Relaxed structures: AuCu on amorphous HfO2

The learned potential PET-MAD made the oxide and the electrode by melting and quenching. DFT then relaxed the atoms toward forces of 0.1 eV/Å.

A periodic stack of oxide and electrode (Au42Cu42Hf42O84), relaxed in r2SCAN:
210
Lattice="10.5 0 0 0 10.5 0 0 0 27.0448" pbc="T T T"
Hf 3.688 5.9 0.115
O 8.64 3.214 0.175
Hf 5.196 0.264 0.34
O 0.993 2.315 0.838
O 6.774 9.343 0.844
Hf 6.708 7.21 0.992
O 10.426 7.906 1.112
O 0.414 4.828 1.524
O 5.304 5.88 1.513
O 8.818 0.898 1.575
O 3.189 4.405 1.581
O 2.881 6.998 1.648
O 1.644 10.021 1.731
O 4.382 9.602 1.783
Hf 10.153 9.796 1.936
O 5.801 1.266 2.072
O 8.333 6.6 2.22
Hf 1.71 3.372 2.454
Hf 10.296 6.412 2.517
Hf 2.863 8.787 2.757
O 6.333 7.822 2.928
Hf 6.566 9.812 2.946
Hf 4.047 5.543 3.082
O 8.646 9.062 3.17
Hf 8.875 2.052 3.31
O 2.707 1.859 3.43
Hf 4.718 1.885 3.625
O 0.075 3.201 3.632
O 0.955 7.787 3.551
O 10.33 0.451 3.651
O 5.125 3.913 3.665
O 2.296 4.798 4.007
O 7.6 0.775 4.121
O 7.809 3.558 4.132
O 3.975 7.362 4.054
O 4.998 10.453 4.234
O 9.476 5.826 4.33
Hf 7.898 7.302 4.254
O 2.226 9.74 4.602
Hf 1.248 1.112 5.009
O 7.011 9.055 5.103
O 6.402 6.252 5.229
Hf 9.482 4.051 5.442
Hf 8.894 10.201 5.385
O 9.657 1.923 5.474
O 5.554 2.1 5.502
Hf 6.226 4.073 5.503
O 9.491 8.208 5.517
Hf 1.044 8.316 5.517
Hf 4.565 7.091 5.938
O 2.131 2.632 5.972
O 4.36 4.994 5.991
Hf 5.84 0.023 6.117
Hf 2.331 4.615 6.053
O 2.421 6.864 6.068
O 0.395 10.213 6.28
O 7.921 4.283 6.635
O 0.409 4.825 6.604
O 4.733 8.926 6.657
O 7.705 0.238 6.885
Au 3.233 1.304 7.78
Cu 1.289 9.982 8.204
Au 5.44 3.037 8.305
Au 1.84 7.339 8.437
Cu 3.679 9.213 8.401
Cu 7.943 4.089 8.575
Cu 0.21 5.161 8.554
Cu 7.957 0.07 8.781
Au 2.947 4.777 8.955
Cu 10.008 8.293 9.027
Au 5.386 0.429 9.216
Au 4.661 6.872 9.202
Au 1.192 2.664 9.43
Au 8.433 6.416 9.864
Au 6.823 8.532 9.853
Au 10.141 0.228 10.049
Au 8.056 2.148 10.311
Au 6.128 4.704 10.331
Au 2.676 0.455 10.48
Cu 1.512 8.716 10.529
Cu 0.526 6.496 10.679
Au 4.026 2.864 10.792
Au 9.74 4.247 10.776
Cu 4.484 9.003 10.954
Cu 6.673 0.101 11.375
Cu 1.927 4.419 11.448
Cu 9.639 8.534 11.463
Au 3.099 6.823 11.673
Cu 0.163 2.072 11.802
Cu 5.737 6.785 11.787
Au 6.247 2.554 12.403
Cu 4.396 0.551 12.464
Cu 7.462 4.813 12.499
Cu 9.288 6.361 12.628
Au 8.923 0.329 12.667
Cu 4.605 4.725 12.697
Au 1.11 10.086 12.715
Au 7.47 8.38 12.846
Cu 0.906 7.49 12.939
Au 2.478 2.291 12.997
Au 0.185 4.113 13.414
Au 4.707 8.609 13.563
Cu 2.417 5.493 13.734
Cu 8.471 2.606 13.917
Au 6.509 0.386 14.052
Cu 6.275 6.437 14.265
Cu 0.446 1.518 14.354
Cu 6.24 3.985 14.515
Cu 2.877 10.488 14.556
Au 9.505 7.968 14.803
Au 8.504 5.078 14.908
Au 4.392 2.197 15.001
Au 2.424 7.844 14.954
Cu 2.119 3.662 15.321
Cu 4.282 5.073 15.261
Cu 0.491 5.847 15.333
Au 8.871 0.525 15.519
Cu 7.102 8.7 15.535
Cu 0.697 9.794 15.554
Cu 4.926 10.034 15.829
Cu 10.082 3.162 15.879
Au 4.845 7.473 16.28
Au 6.783 2.367 16.422
Au 1.96 1.382 16.633
Cu 6.568 5.281 16.735
Au 2.44 5.71 16.972
Cu 0.731 7.739 16.983
Cu 2.917 9.512 17.03
Au 9.017 6.491 17.335
Cu 9.146 9.098 17.27
Cu 4.514 1.011 17.628
Au 6.916 10.37 17.628
Au 3.69 3.395 17.911
Cu 6.858 7.804 17.861
Au 8.664 3.834 18.018
Au 9.718 1.312 18.087
Au 0.927 3.563 18.119
Cu 6.169 3.603 18.609
Au 4.837 5.958 18.598
Au 0.807 9.751 18.633
Cu 4.85 9.178 18.693
Cu 0.618 6.083 18.876
Au 2.672 7.767 18.895
Cu 7.343 5.786 19.199
O 5.854 2.092 19.923
O 8.219 10.492 20.414
O 5.517 9.293 20.644
Hf 4.16 2.875 20.707
O 0.133 5.55 20.727
O 7.525 6.856 20.813
Hf 6.449 0.517 21.004
Hf 1.026 3.728 21.009
O 2.899 4.541 20.968
O 4.834 6.753 20.98
Hf 9.997 0.275 21.095
O 2.372 2.071 21.215
O 10.125 2.273 21.415
O 1.405 10.11 21.636
Hf 9.151 6.32 21.805
O 5.26 4.133 21.901
Hf 6.151 7.888 21.938
O 9.795 8.533 21.899
O 4.61 1.157 22.1
Hf 3.903 5.728 22.335
O 8.582 4.402 22.438
O 7.179 1.756 22.513
Hf 2.804 0.653 22.693
Hf 1.222 8.355 22.669
O 2.156 6.585 22.793
O 6.857 9.725 22.943
Hf 6.806 3.645 23.001
O 0.905 3.784 23.038
O 9.607 0.503 23.119
O 7.857 7.265 23.372
O 3.021 9.242 23.36
Hf 9.75 2.587 23.537
O 10.301 6.499 23.53
O 4.895 7.271 23.529
Hf 8.842 9.109 23.842
O 3.347 4.545 23.974
Hf 6.506 0.813 24.332
O 0.432 8.991 24.331
O 5.442 2.645 24.427
Hf 1.36 5.35 24.371
O 2.46 1.481 24.507
O 6.964 4.915 24.543
O 7.977 2.507 24.692
O 9.828 4.305 24.873
Hf 8.682 6.12 25.006
Hf 3.972 8.379 25.029
O 8.058 10.396 25.207
Hf 3.66 3.062 25.317
O 5.106 10.094 25.337
O 10.48 1.925 25.544
O 2.505 6.89 25.588
O 9.035 8.013 25.607
O 2.001 4.144 26.041
O 0.148 6.08 26.127
O 2.352 9.398 26.146
Hf 6.851 3.791 26.202
Hf 0.583 8.118 26.25
Hf 1.657 0.775 26.498
O 6.618 1.57 26.544
O 4.871 4.235 26.492
O 4.995 7.383 26.522
Hf 8.77 1.197 26.595
Hf 0.05 3.899 26.785
O 7.602 5.733 26.763
O 3.57 1.5 26.882
O 10.33 10.198 26.882

A periodic stack of oxide and electrode (Au42Cu42Hf42O84), relaxed in r2SCAN:
210
Lattice="10.5 0 0 0 10.5 0 0 0 26.9459" pbc="T T T"
O 0.934 0.982 0.039
O 6.808 8.891 0.111
Hf 5.569 3.185 0.259
Hf 7.806 0.155 0.373
O 9.434 8.099 0.385
O 4.788 1.281 0.554
O 7.36 2.074 0.747
O 1.197 5.775 0.938
Hf 2.645 7.497 0.916
O 4 9.101 1.034
O 3.971 3.49 1.553
O 9.453 10.487 1.641
O 2.499 0.903 1.814
O 9.703 3.191 1.824
O 7.071 6.881 1.797
Hf 5.683 8.399 1.819
O 4.305 6.673 1.891
Hf 0.482 1.419 1.959
O 6.282 4.145 1.987
O 1.481 8.518 2.136
O 6.813 10.066 2.197
Hf 10.037 8.49 2.342
Hf 0.332 4.845 2.547
Hf 4.204 1.627 2.555
O 9.534 6.46 2.622
Hf 7.758 2.926 2.68
Hf 4.359 4.933 2.902
O 1.244 2.985 3.147
O 2.374 5.341 3.35
O 6.201 1.694 3.434
O 0.581 0.305 3.731
Hf 7.647 6.537 3.722
O 8.58 8.595 3.846
O 8.333 4.512 3.876
O 3.818 0.19 3.957
O 8.685 1.521 4.015
O 6.013 8.249 3.966
Hf 7.298 10.469 4.123
O 3.863 2.97 4.157
O 5.695 5.454 4.357
O 0.608 8.052 4.35
O 0.388 5.066 4.696
Hf 2.085 9.703 4.7
O 3.231 7.917 4.765
Hf 1.933 3.449 4.946
Hf 1.84 6.48 5.187
Hf 10.159 1.023 5.462
O 8.615 6.576 5.521
O 2.12 1.547 5.619
Hf 4.925 8.532 5.693
O 5.931 10.444 5.666
Hf 4.189 1.25 5.783
Hf 9.725 8.316 5.839
O 8.629 10.163 5.793
O 10.376 2.971 5.888
Hf 9.031 4.553 5.861
O 3.049 4.995 5.89
O 0.648 9.866 6.148
O 7.167 4.112 6.265
Hf 5.322 4.825 6.307
O 3.471 9.89 6.322
O 5.392 6.888 6.676
O 0.668 7.035 6.687
O 4.662 2.915 6.777
Cu 7.21 10.24 7.401
Au 8.757 5.82 8.462
Cu 6.248 7.391 8.489
Au 9.362 0.897 8.628
Au 8.699 8.53 8.599
Cu 8.465 3.344 8.713
Cu 0.761 6.769 8.659
Cu 4.368 2.885 8.8
Au 3.097 7.931 8.897
Au 2.849 0.777 9.087
Au 6.668 1.628 9.06
Au 5.229 9.713 9.108
Au 3.114 5.176 9.155
Au 0.433 4.213 9.313
Au 0.786 9.41 9.263
Au 6.129 4.892 9.412
Cu 4.796 7.082 10.619
Au 2.553 3.027 10.836
Cu 8.514 4.783 10.825
Au 9.869 7.075 10.901
Au 7.037 8.358 10.889
Cu 9.205 9.978 10.872
Cu 0.881 0.892 10.976
Cu 2.869 9.463 10.992
Au 4.828 1.36 11.098
Au 9.137 2.296 11.066
Cu 4.451 4.761 11.498
Cu 6.63 3.274 11.631
Au 2.369 6.905 11.733
Cu 0.479 4.892 11.876
Cu 6.564 5.919 11.971
Cu 0.685 9.076 12.041
Au 7.18 0.465 12.273
Au 4.912 9.254 12.533
Cu 2.779 0.8 12.662
Cu 9.983 0.48 13.02
Au 1.004 2.6 13.06
Cu 4.511 6.687 13.115
Au 8.673 8.583 13.134
Cu 2.599 4.736 13.19
Au 8.726 5.556 13.258
Au 4.574 2.924 13.391
Cu 0.403 6.981 13.435
Cu 2.547 9.029 13.568
Au 8.779 2.746 13.728
Cu 6.684 6.967 14.393
Cu 6.554 1.572 14.512
Cu 0.257 9.141 14.591
Cu 6.616 9.502 14.6
Au 0.521 4.7 14.817
Cu 2.471 6.851 14.754
Au 4.15 0.441 14.915
Cu 1.438 0.676 14.881
Au 6.775 4.212 14.898
Cu 4.53 8.261 14.992
Au 4.291 5.131 15.233
Cu 2.579 2.888 15.285
Au 8.934 0.5 15.383
Cu 8.537 8.412 15.746
Cu 8.573 5.875 15.802
Cu 2.351 9.109 16.009
Cu 4.985 2.716 16.203
Cu 9.07 3.429 16.16
Au 0.36 7.152 16.19
Cu 6.167 0.415 16.617
Cu 6.29 7.922 16.688
Cu 2.187 5.029 16.765
Au 0.533 1.975 16.98
Cu 0.045 9.747 17.07
Au 3.74 7.138 17.236
Au 3.238 1.253 17.575
Au 8.055 1.611 17.823
Au 7.139 4.178 17.876
Au 10.355 4.883 17.98
Au 8.053 9.388 18.095
Au 4.395 4.545 18.206
Au 8.089 6.673 18.217
Au 4.872 9.556 18.33
Cu 5.534 2.039 18.515
Cu 2.013 3.416 18.59
Au 2.139 9.452 18.621
Au 0.099 7.713 18.868
Cu 5.64 7.111 18.996
Cu 2.135 5.916 19.108
O 9.474 2.343 20.021
O 2.092 2.664 20.377
Hf 8.699 4.521 20.383
O 7.46 9.866 20.39
O 5.342 1.797 20.474
Hf 7.896 1.273 20.781
Hf 3.412 1.143 20.853
O 5.156 4.623 20.926
O 5.299 7.491 20.9
O 2.407 5.893 21.087
O 8.006 6.113 21.212
O 1.331 0.355 21.303
O 7.501 3.256 21.349
Hf 0.454 2.274 21.414
O 10.446 4.401 21.395
Hf 5.858 9.342 21.479
O 4.038 9.966 21.649
O 10.148 7.536 21.74
Hf 4.231 6.082 21.828
Hf 5.6 3.106 22.148
O 9.281 1.058 22.313
O 6.645 0.821 22.438
Hf 0.833 5.998 22.396
Hf 0.517 9.35 22.384
O 3.795 2.156 22.591
O 1.964 7.999 22.736
Hf 8.317 7.17 22.914
O 6.62 8.531 23.145
O 1.168 2.431 23.312
O 4.411 4.499 23.293
O 9.268 9.049 23.446
O 9.497 5.579 23.566
O 6.893 5.7 23.776
O 4.343 7.073 23.794
O 1.881 5.117 23.891
Hf 7.895 1.178 23.989
O 6.825 2.934 23.985
Hf 2.893 3.219 24.179
O 0.94 10.048 24.273
Hf 2.674 8.064 24.638
O 9.258 2.621 24.689
Hf 8.261 4.383 24.671
O 0.635 7.257 24.838
Hf 5.207 5.518 24.933
Hf 0.523 1.575 25.117
O 8.173 7.734 25.127
Hf 5.984 8.806 25.083
O 4.099 9.441 25.228
O 6.756 0.193 25.341
O 2.756 1.467 25.253
Hf 9.993 8.83 25.393
O 9.241 0.271 25.702
O 1.218 3.487 25.729
O 4.325 3.831 25.732
Hf 0.927 5.43 25.846
O 2.881 6.507 26.021
O 5.788 7.026 26.135
O 6.825 4.7 26.218
O 9.329 5.371 26.231
O 1.872 8.915 26.46
Hf 2.982 0.21 26.808
Hf 7.833 6.717 26.837

A periodic stack of oxide and electrode (Au42Cu42Hf42O84), relaxed in r2SCAN:
210
Lattice="10.5 0 0 0 10.5 0 0 0 26.6879" pbc="T T T"
Hf 2.181 7.163 0.003
O 0.026 1.159 0.083
Hf 4.186 4.237 0.114
Hf 0.461 4.331 0.23
O 5.437 1.015 0.265
Hf 1.479 10.314 0.617
Hf 5.033 9.624 0.908
O 6.061 5.312 1.016
O 7.291 2.56 1.178
O 9.507 3.532 1.33
O 0.84 6.107 1.348
O 8.522 6.353 1.28
Hf 9.009 1.218 1.373
O 6.229 7.947 1.366
O 3.122 0.54 1.453
O 3.515 6.067 1.489
O 4.272 3.064 1.708
O 1.776 3.756 1.751
O 1.511 8.669 1.887
O 9.165 9.534 2.023
Hf 7.803 4.521 2.062
Hf 10.01 7.655 2.079
Hf 5.678 1.762 2.252
O 0.642 0.97 2.385
O 6.372 10.377 2.387
O 4.126 8.678 2.526
Hf 5.14 6.848 2.575
Hf 2.59 2.114 2.725
Hf 2.056 5.387 3.091
O 8.559 1.15 3.424
O 6.239 5.413 3.54
O 6.579 3.011 3.586
O 8.814 5.02 3.711
O 0.879 7.141 3.678
Hf 7.717 9.534 3.72
O 4.23 1.214 3.764
O 8.959 7.733 3.837
Hf 2.586 8.535 3.787
O 3.421 3.879 4
O 6.487 7.952 4.042
O 3.53 6.638 4.062
Hf 10.468 0.811 4.326
O 1.558 2.044 4.473
O 0.964 4.612 4.564
O 1.175 9.699 4.606
Hf 7.548 6.386 4.868
O 6.616 0.278 5.12
Hf 5.254 4.364 5.099
Hf 7.502 2.124 5.154
O 9.256 9.791 5.216
O 3.929 9.091 5.348
O 9.493 2.362 5.399
Hf 10.477 8.056 5.416
Hf 4.559 0.525 5.622
Hf 9.752 4.404 5.601
O 7.543 4.277 5.724
Hf 2.297 3.376 5.895
O 5.72 6.231 5.909
O 5.58 2.55 5.966
O 9.355 6.416 5.987
O 1.866 7.504 5.978
O 3.595 4.948 6.298
Hf 3.793 7.065 6.287
O 3.173 1.663 6.429
O 0.649 3.747 6.938
Cu 5.911 2.957 7.864
Cu 6.997 9.503 7.982
Au 8.063 1.34 8.153
Cu 10.252 2.951 8.507
Au 4.632 8.624 8.503
Au 7.959 4.338 8.593
Cu 9.257 8.924 8.562
Au 7.335 7.125 8.838
Au 1.432 8.584 8.835
Au 10.054 6.553 8.921
Cu 5.457 5.177 9.041
Au 5.456 0.715 9.084
Au 3.639 3.01 9.083
Au 2.712 0.429 9.162
Cu 3.285 6.666 9.234
Au 1.609 4.761 9.3
Au 10.478 0.501 9.362
Cu 5.991 3.17 10.312
Cu 8.635 2.44 10.366
Cu 9.842 4.529 10.425
Cu 7.945 10.279 10.353
Cu 5.417 7 10.628
Cu 0.921 2.548 10.785
Cu 7.345 5.317 10.909
Cu 1.42 6.813 11.05
Au 3.718 4.913 11.161
Au 3.424 8.554 11.243
Au 10.046 8.774 11.297
Cu 7.607 7.865 11.493
Au 4.114 1.663 11.581
Cu 5.743 9.884 11.554
Au 1.734 0.289 11.923
Cu 9.742 1.061 11.992
Cu 1.18 4.598 12.13
Cu 9.64 6.256 12.052
Au 6.926 1.648 12.172
Au 9.098 3.696 12.672
Cu 5.557 3.913 12.658
Cu 8.137 9.928 12.789
Au 5.51 7.81 13.05
Cu 3.101 6.265 13.189
Au 7.394 5.775 13.419
Au 1.534 8.299 13.393
Cu 0.766 2.429 13.477
Cu 3.796 9.977 13.46
Au 3.068 3.66 13.725
Cu 4.965 1.708 14.001
Au 9.116 7.885 13.989
Cu 8.533 1.591 14.18
Cu 6.159 10.104 14.186
Au 0.158 0.048 14.373
Au 0.581 5.787 14.365
Cu 6.934 3.475 14.623
Cu 2.594 1.244 14.677
Au 5.139 5.372 14.893
Au 3.729 7.858 15.198
Au 9.507 3.581 15.399
Au 6.57 7.756 15.639
Au 8.274 10.044 15.588
Cu 1.632 3.161 15.844
Cu 2.715 5.457 15.807
Cu 6.515 1.466 15.892
Cu 2.054 9.628 15.872
Cu 4.443 10.465 15.862
Cu 4.31 2.941 15.956
Cu 8.78 6.075 15.977
Cu 0.198 7.903 15.958
Au 0.557 5.231 17.309
Cu 2.149 7.474 17.252
Cu 8.589 8.209 17.273
Au 2.473 1.103 17.522
Cu 6.543 9.636 17.52
Au 0.059 9.999 17.561
Au 4.381 6.334 17.681
Au 0.066 2.293 17.788
Au 5.838 3.921 17.857
Au 3.002 3.855 18.024
Au 8.518 4.095 17.962
Au 5.128 1.269 18.098
Au 8.005 1.319 18.078
Au 7.094 6.397 18.07
Au 4.032 9.148 18.058
Cu 0.025 7.494 18.402
Cu 8.43 9.559 19.261
O 3.32 4.673 20.249
O 0.342 7.004 20.226
O 3.354 8.335 20.316
O 0.154 10.348 20.429
O 0.713 3.303 20.597
O 5.888 6.612 20.608
O 8.77 4.93 20.698
O 5.785 2.957 20.787
Hf 6.863 4.807 21.102
Hf 0.213 5.121 21.059
Hf 3.746 6.478 21.102
O 8.396 8.702 21.077
O 3.078 1.254 21.239
Hf 10.456 1.602 21.279
Hf 10.44 8.595 21.304
Hf 3.818 3.153 21.484
O 5.705 10.181 21.467
O 8.543 1.53 21.702
Hf 6.546 8.26 21.685
Hf 3.573 9.85 21.665
Hf 6.59 1.602 22.204
O 2.01 6.01 22.163
O 4.853 5.024 22.383
O 1.636 9.266 22.363
O 4.464 7.863 22.539
O 7.097 3.593 22.848
O 7.4 6.214 22.762
O 10.308 4.974 23.039
O 0.8 1.592 23.061
O 4.742 2.126 23.139
O 2.62 3.563 23.168
O 10.127 7.839 23.227
O 6.618 8.672 23.593
O 3.772 10.143 23.766
Hf 6.136 4.959 23.985
Hf 1.668 5.158 23.991
O 6.911 0.851 24.116
Hf 9.104 6.285 24.136
Hf 2.99 1.751 24.171
Hf 1.02 9.052 24.27
O 9.71 10.197 24.327
Hf 4.566 8.396 24.504
O 2.391 7.415 24.587
Hf 10.264 1.671 24.814
Hf 7.839 9.647 24.904
O 1.721 0.307 25.209
O 0.89 3.329 25.222
O 5.267 6.484 25.203
O 8.65 2.653 25.294
O 7.73 5.369 25.28
O 5.697 3.695 25.523
O 0.155 5.84 25.452
O 8.472 7.803 25.483
Hf 6.827 2.021 25.772
O 3.419 2.641 25.81
O 6.028 8.979 25.895
O 2.578 5.215 25.96
O 0.701 8.568 26.297
Hf 6.948 6.873 26.496
O 3.521 8.713 26.48
O 7.985 0.341 26.552

A periodic stack of oxide and electrode (Au42Cu42Hf42O84), relaxed in r2SCAN:
210
Lattice="10.5 0 0 0 10.5 0 0 0 26.816" pbc="T T T"
O 9.706 0.092 0.086
O 9.17 8.08 0.115
Hf 5.634 4.307 0.195
Hf 3.236 6.978 0.208
O 4.956 0.375 0.305
Hf 3.305 1.851 0.451
Hf 7.449 7.003 0.727
O 1.378 1.2 0.768
O 9.08 2.636 1.124
O 9.154 5.76 1.053
O 7.34 10.053 1.102
O 1.479 6.358 1.303
O 3.234 8.804 1.355
O 4.043 5.535 1.513
Hf 7.208 1.666 1.592
O 5.346 2.763 1.638
O 5.694 7.632 1.722
O 6.798 5.216 1.818
O 0.784 9.307 1.806
O 2.845 3.293 1.934
Hf 5.16 9.637 1.853
Hf 9.291 9.429 2.022
Hf 8.943 4.288 2.338
O 3.469 0.802 2.384
O 8.178 7.788 2.585
Hf 2.088 5.079 2.691
O 0.359 3.79 2.818
O 8.774 0.586 2.953
O 5.978 0.694 3.057
O 7.577 2.978 3.088
Hf 5.334 5.897 3.085
Hf 2.25 9.849 3.108
Hf 4.224 2.565 3.375
O 4.367 9.316 3.764
O 3.445 6.179 3.963
O 1.157 0.773 4.069
O 5.522 4.134 4.193
O 8.556 5.184 4.231
O 9.789 8.965 4.156
Hf 0.821 2.659 4.443
O 2.682 3.67 4.4
O 0.929 5.749 4.354
Hf 7.905 7.707 4.533
O 5.95 7.119 4.59
O 9.402 2.447 4.937
O 2.118 8.644 4.851
Hf 8.934 0.425 4.978
O 7.378 9.512 5.047
Hf 5.594 0.197 5.063
O 4.258 1.583 5.082
Hf 7.33 3.42 5.05
Hf 4.059 7.923 5.302
O 7.139 1.489 5.546
Hf 2.338 5.233 5.79
Hf 0.34 8.445 5.846
Hf 9.803 5.277 5.923
O 9.138 7.223 6.001
O 0.782 3.857 6.164
O 4.788 9.382 6.384
O 10.132 10.167 6.444
O 8.19 4.311 6.637
O 3.714 6.461 6.56
O 0.93 6.534 6.665
Cu 4.82 9.903 8.263
Au 4.985 3.792 8.42
Cu 7.721 3.701 8.501
Cu 3.815 6.343 8.491
Cu 1.07 6.695 8.582
Au 8.842 0.465 8.742
Au 7.129 8.8 8.773
Au 6.302 1.478 8.877
Au 2.305 4.22 8.928
Au 6.493 6.064 8.912
Cu 0.979 0.363 9.009
Au 2.605 8.776 8.985
Au 3.305 1.587 9.078
Au 10.151 2.844 9.12
Au 9.108 6.944 9.309
Cu 4.982 7.894 9.963
Cu 0.308 5.1 10.264
Cu 0.468 8.368 10.371
Cu 4.464 5.294 10.559
Cu 2.362 6.595 10.589
Cu 8.086 2.192 10.818
Au 8.366 4.734 10.844
Au 4.907 10.432 10.78
Cu 1.351 2.249 10.913
Cu 7.514 10.313 10.9
Cu 2.291 10.453 11.099
Au 10.146 0.148 11.263
Cu 2.249 4.419 11.666
Au 6.063 3.756 11.933
Au 6.416 6.576 11.938
Au 3.731 2.286 12.021
Au 8.719 8.283 11.958
Au 3.558 8.28 12.061
Cu 0.378 6.587 12.22
Cu 6.195 9.054 12.567
Au 10.48 4.01 12.726
Cu 1.021 9.023 12.732
Au 6.485 1.22 12.979
Au 4 5.533 13.08
Cu 8.626 5.781 13.233
Au 9.13 1.666 13.257
Au 1.487 1.119 13.373
Au 4.111 10.467 13.754
Cu 2.207 3.604 14.161
Au 2.07 7.177 14.217
Cu 4.722 3.333 14.258
Cu 7.246 7.607 14.257
Cu 4.666 7.941 14.441
Au 7.491 3.581 14.519
Au 9.871 7.891 14.465
Cu 6.558 9.816 14.871
Cu 1.982 9.651 15.107
Au 5.791 5.632 15.221
Au 0.313 5.196 15.355
Cu 3.036 1.61 15.546
Cu 5.655 1.475 15.589
Au 0.191 2.283 15.559
Cu 3.187 5.345 15.64
Cu 8.183 1.253 15.66
Cu 8.323 5.922 15.666
Cu 4.365 9.877 16.211
Au 10.181 10.164 16.246
Cu 5.966 7.889 16.447
Cu 3.208 7.692 16.532
Cu 8.469 8.227 16.601
Cu 8.872 3.73 16.707
Cu 0.586 7.797 16.716
Cu 2.027 3.508 16.805
Au 4.611 3.495 16.849
Au 6.947 10.223 17.414
Cu 6.905 2.439 17.547
Cu 6.924 4.988 17.507
Au 2.142 9.749 17.747
Cu 9.424 1.682 17.817
Au 1.814 5.931 17.884
Au 9.463 6.012 18.113
Au 4.566 1.105 18.179
Au 4.586 5.981 18.211
Au 4.637 8.758 18.543
Au 7.089 7.357 18.641
Au 1.854 1.632 18.857
Au 0.376 3.822 19.02
Cu 3.175 3.886 19.019
Cu 8.303 3.779 19.102
O 9.03 0.891 19.508
O 0.256 8.569 19.838
Hf 0.1 10.407 20.292
O 5.657 1.792 20.619
Hf 7.535 1.308 20.863
O 7.911 3.357 20.907
Hf 0.085 6.904 20.928
O 4.095 7.936 20.907
O 3.414 3.853 21.095
O 1.873 5.858 21.051
O 5.854 5.406 21.19
O 8.49 7.195 21.209
Hf 3.994 6 21.281
O 6.478 9.787 21.33
O 3.382 0.579 21.566
O 9.009 10.187 21.636
Hf 1.385 3.899 21.732
Hf 7.715 5.23 21.838
O 9.932 5.135 21.946
Hf 4.442 2.342 22.046
Hf 4.547 9.501 21.982
O 0.857 0.41 22.129
O 0.635 7.814 22.544
Hf 7.703 8.63 22.454
O 10.498 2.777 22.806
O 7.753 1.497 22.862
O 2.661 2.627 23.238
Hf 9.714 0.853 23.296
O 3.83 6.299 23.31
O 7.121 6.742 23.267
O 2.916 9.043 23.416
Hf 2.372 0.521 23.528
O 5.419 3.295 23.525
O 1.543 4.91 23.493
O 4.564 0.688 23.628
O 5.733 8.784 23.584
O 7.964 4.241 23.66
Hf 1.848 7.181 23.918
Hf 9.927 4.411 24.018
O 8.765 9.481 24.026
Hf 7.026 2.516 24.475
O 10.228 6.408 24.559
Hf 5.673 6.869 24.664
O 0.642 0.423 24.778
Hf 3.048 4.127 24.817
O 9.16 2.15 24.934
O 6.76 0.532 25.229
Hf 4.931 10.005 25.213
O 4.206 8.073 25.642
O 2.961 0.223 25.672
O 4.467 5.491 25.735
O 2.096 5.799 25.706
O 1.896 2.941 25.924
O 1.429 8.065 25.867
Hf 8.131 9.707 25.885
O 4.365 3.02 26.003
O 10.261 4.314 26.046
O 6.689 8.303 25.961
O 6.846 5.766 26.059
Hf 10.443 2.3 26.504
O 6.984 2.917 26.508
Hf 0.086 6.34 26.505
Hf 1.216 9.945 26.582
